Relaxed structures: P63/mmc BaNiO3(10-10) on P3221 SiO2(10-10)

1 cell of BaNiO3(10-10) on 1 of SiO2(10-10), with [0001] along [1-210]; the film is strained by +2.3% and −4.2% in the plane and +1.3% along its normal. The learned potential PET-MAD placed the film on the substrate, for up to three pairs of terminations. DFT then relaxed up to 6 Å on each side of the interface, with the rest of the substrate held and the rest of the film rigid, and the same atoms of each slab alone.

The interface (10 Ba, 10 Ni, 60 O and 15 Si atoms), relaxed in r2SCAN+rVV10:
95
Lattice="4.874 0 0 0 5.3827 0 0 0 60.48" pbc="T T F"
O 4.473 4.505 7.814
Si 4.843 3.753 9.065
O 4.135 2.419 9.607
O 1.075 4.196 10.161
O 2.128 1.178 10.751
Si 3.595 1.794 10.997
Si 1.16 5.38 11.273
O 4.555 0.599 11.504
O 3.562 2.972 12.099
O 1.696 4.76 12.656
Si 2.619 3.579 13.26
O 1.676 2.396 13.824
O 3.544 4.193 14.425
O 4.529 1.19 14.993
Si 1.132 1.794 15.219
Si 3.569 0 15.519
O 2.092 0.604 15.745
O 1.107 2.984 16.313
O 4.112 4.779 16.911
Si 0.173 3.588 17.479
O 4.112 2.398 18.048
O 1.107 4.193 18.645
O 2.092 1.19 19.214
Si 3.569 1.794 19.44
Si 1.132 0 19.74
O 4.529 0.604 19.966
O 3.544 2.984 20.534
O 1.675 4.779 21.132
Si 2.61 3.588 21.7
O 1.675 2.398 22.268
O 3.544 4.193 22.867
O 4.529 1.19 23.435
Si 1.132 1.794 23.661
Si 3.569 0.006 23.958
O 2.085 0.592 24.161
O 1.079 2.959 24.792
O 4.12 4.78 25.347
Si 4.864 3.453 25.882
O 3.811 2.256 26.129
O 1.91 0.802 27.307
O 0.731 3.834 27.3
Si 3.254 1.687 27.557
O 4.345 0.603 28.084
Si 0.879 5.247 28.093
O 3.056 2.819 28.621
Ba 0.733 2.519 29.832
O 1.165 5.153 29.752
O 3.555 1.042 30.79
O 3.582 3.996 30.816
Ni 2.344 5.201 31.387
Ni 4.751 5.213 31.449
O 1.13 1.054 32.097
O 1.12 3.987 32.118
O 3.531 5.22 32.823
Ba 3.258 2.52 33.062
Ba 0.858 5.213 34.691
O 0.807 2.521 34.911
O 3.244 1.298 35.618
O 3.245 3.744 35.614
Ni 2.026 2.522 36.344
Ni 4.463 2.522 36.345
O 0.807 1.3 37.074
O 0.808 3.744 37.072
O 3.244 2.522 37.778
Ba 3.244 5.213 37.991
Ba 0.807 2.522 39.624
O 0.807 5.213 39.837
O 3.245 1.052 40.54
O 3.244 3.989 40.544
Ni 2.026 5.213 41.27
Ni 4.463 5.213 41.27
O 0.808 1.053 41.998
O 0.807 3.991 41.999
O 3.244 5.214 42.704
Ba 3.244 2.521 42.917
Ba 0.807 5.213 44.55
O 0.807 2.521 44.762
O 3.244 1.298 45.469
O 3.245 3.744 45.466
Ni 2.026 2.522 46.196
Ni 4.463 2.522 46.196
O 0.807 1.3 46.925
O 0.808 3.744 46.924
O 3.244 2.522 47.63
Ba 3.244 5.213 47.843
Ba 0.804 2.522 49.457
O 0.815 5.215 49.724
O 3.251 1.07 50.438
O 3.25 3.974 50.44
Ni 2.023 5.215 51.173
Ni 4.476 5.214 51.174
O 0.813 1.082 51.864
O 0.813 3.963 51.862
Ba 3.243 2.524 52.623
O 3.248 5.214 52.579

The strained slab of P63/mmc BaNiO3(10-10) alone (10 Ba, 10 Ni and 30 O atoms), relaxed in r2SCAN+rVV10:
50
Lattice="4.874 0 0 0 5.3827 0 0 0 35.84" pbc="T T F"
Ba 0.913 2.524 6.588
O 1.017 5.215 6.636
O 3.456 1.072 7.341
O 3.456 3.974 7.341
Ni 2.243 5.214 8.031
Ni 4.666 5.214 8.037
O 1.02 1.062 8.764
O 1.02 3.983 8.764
O 3.458 5.214 9.475
Ba 3.33 2.522 9.738
Ba 0.869 5.214 11.33
O 0.833 2.522 11.566
O 3.27 1.299 12.273
O 3.271 3.745 12.269
Ni 2.052 2.523 12.999
Ni 4.489 2.523 12.999
O 0.833 1.301 13.729
O 0.834 3.746 13.727
O 3.27 2.524 14.433
Ba 3.27 5.214 14.646
Ba 0.833 2.523 16.279
O 0.833 5.214 16.492
O 3.271 1.054 17.195
O 3.27 3.99 17.198
Ni 2.052 5.215 17.925
Ni 4.489 5.214 17.925
O 0.834 1.054 18.653
O 0.833 3.992 18.654
O 3.27 5.215 19.359
Ba 3.27 2.523 19.572
Ba 0.833 5.214 21.205
O 0.833 2.522 21.417
O 3.27 1.299 22.124
O 3.271 3.745 22.12
Ni 2.052 2.523 22.851
Ni 4.489 2.523 22.851
O 0.833 1.301 23.58
O 0.834 3.746 23.579
O 3.27 2.524 24.285
Ba 3.27 5.214 24.497
Ba 0.83 2.523 26.112
O 0.841 5.216 26.379
O 3.277 1.071 27.093
O 3.276 3.975 27.095
Ni 2.049 5.216 27.828
Ni 4.502 5.216 27.829
O 0.839 1.083 28.518
O 0.839 3.964 28.517
O 3.274 5.215 29.233
Ba 3.269 2.526 29.278

The interface (10 Ba, 10 Ni, 60 O and 15 Si atoms), relaxed in r2SCAN+rVV10:
95
Lattice="4.874 0 0 0 5.3827 0 0 0 57.6" pbc="T T F"
O 0.984 3.945 6.706
O 2.753 0.761 6.944
Si 1.468 5.165 7.495
Si 3.839 1.584 7.713
O 0.406 1.032 7.802
O 3.558 2.802 8.657
O 1.97 4.863 9.059
Si 2.636 3.586 9.755
O 1.626 2.469 10.33
O 3.572 4.16 10.941
O 4.532 1.18 11.464
Si 1.129 1.802 11.709
Si 3.569 0 12.01
O 2.092 0.604 12.236
O 1.107 2.984 12.804
O 4.112 4.779 13.402
Si 0.173 3.588 13.97
O 4.112 2.398 14.539
O 1.107 4.193 15.137
O 2.092 1.19 15.705
Si 3.569 1.794 15.931
Si 1.132 0 16.231
O 4.529 0.604 16.457
O 3.544 2.984 17.025
O 1.675 4.779 17.623
Si 2.61 3.588 18.192
O 1.675 2.398 18.76
O 3.544 4.193 19.358
O 4.529 1.19 19.926
Si 1.132 1.794 20.152
Si 3.569 0 20.452
O 2.092 0.604 20.678
O 1.107 2.984 21.246
O 4.122 4.787 21.844
Si 0.176 3.592 22.413
O 4.1 2.41 22.974
O 1.098 4.158 23.602
O 2.113 1.113 24.051
Si 3.548 1.786 24.345
Si 1.143 5.371 24.68
O 4.51 0.573 24.871
O 3.471 2.905 25.523
O 1.653 4.718 26.078
O 1.302 2.003 26.632
Si 2.226 3.26 26.576
Ba 4.015 0.865 27.706
O 3.03 3.555 28.034
O 0.764 4.779 29.001
O 0.733 2.349 29.13
Ni 1.994 3.585 29.633
Ni 4.451 3.593 29.73
O 3.204 4.843 30.282
O 3.215 2.389 30.367
O 0.784 3.625 31.098
Ba 1.142 0.905 31.302
Ba 3.53 3.601 32.95
O 3.619 0.908 33.16
O 1.183 2.131 33.864
O 1.182 5.067 33.867
Ni 2.401 0.908 34.594
Ni 4.838 0.909 34.594
O 3.62 2.131 35.322
O 3.619 5.069 35.323
O 1.182 0.909 36.028
Ba 1.182 3.599 36.24
Ba 3.619 0.908 37.873
O 3.619 3.599 38.086
O 1.182 2.376 38.793
O 1.183 4.822 38.789
Ni 2.401 3.6 39.52
Ni 4.838 3.6 39.52
O 3.619 2.378 40.249
O 3.62 4.822 40.247
O 1.182 3.601 40.953
Ba 1.182 0.908 41.166
Ba 3.619 3.6 42.799
O 3.619 0.908 43.012
O 1.183 2.131 43.715
O 1.182 5.067 43.719
Ni 2.401 0.908 44.445
Ni 4.838 0.909 44.445
O 3.62 2.131 45.173
O 3.619 5.069 45.174
O 1.182 0.909 45.879
Ba 1.182 3.599 46.092
Ba 3.616 0.909 47.706
O 3.627 3.602 47.974
O 1.188 2.361 48.689
O 1.189 4.839 48.687
Ni 2.414 3.601 49.424
Ni 4.835 3.602 49.422
O 3.625 2.35 50.111
O 3.625 4.851 50.113
O 1.186 3.601 50.828
Ba 1.181 0.911 50.872
